Relaxed crystal structures

V8C7 (P4332), relaxed in r2SCAN:
{"group": "P4_332", "cell": {"a": 8.3}, "sites": [["V", "8c", 0.3783, 0.3783, 0.3783], ["V", "24e", 0.1051, 0.1312, 0.8779], ["C", "4a", 0.125, 0.125, 0.125], ["C", "12d", 0.125, 0.3742, 0.8758], ["C", "12d", 0.125, 0.6293, 0.6207]]}

TiC (Fm-3m), no spin, relaxed in r2SCAN:
{"group": "Fm-3m", "cell": {"a": 4.328}, "sites": [["Ti", "4a", 0, 0, 0], ["C", "4b", 0.5, 0.5, 0.5]]}

Ti8BC7 (P4332), no spin, relaxed in r2SCAN:
{"group": "P4_332", "cell": {"a": 8.699}, "sites": [["Ti", "8c", 0.3759, 0.3759, 0.3759], ["Ti", "24e", 0.1198, 0.1263, 0.8754], ["C", "4a", 0.125, 0.125, 0.125], ["C", "12d", 0.125, 0.3754, 0.8746], ["C", "12d", 0.125, 0.6248, 0.6252], ["B", "4b", 0.625, 0.625, 0.625]]}

V8C7 (P4332), relaxed in LDA:
{"group": "P4_332", "cell": {"a": 8.181}, "sites": [["V", "8c", 0.3776, 0.3776, 0.3776], ["V", "24e", 0.1065, 0.1303, 0.8774], ["C", "4a", 0.125, 0.125, 0.125], ["C", "12d", 0.125, 0.3742, 0.8758], ["C", "12d", 0.125, 0.6289, 0.6211]]}
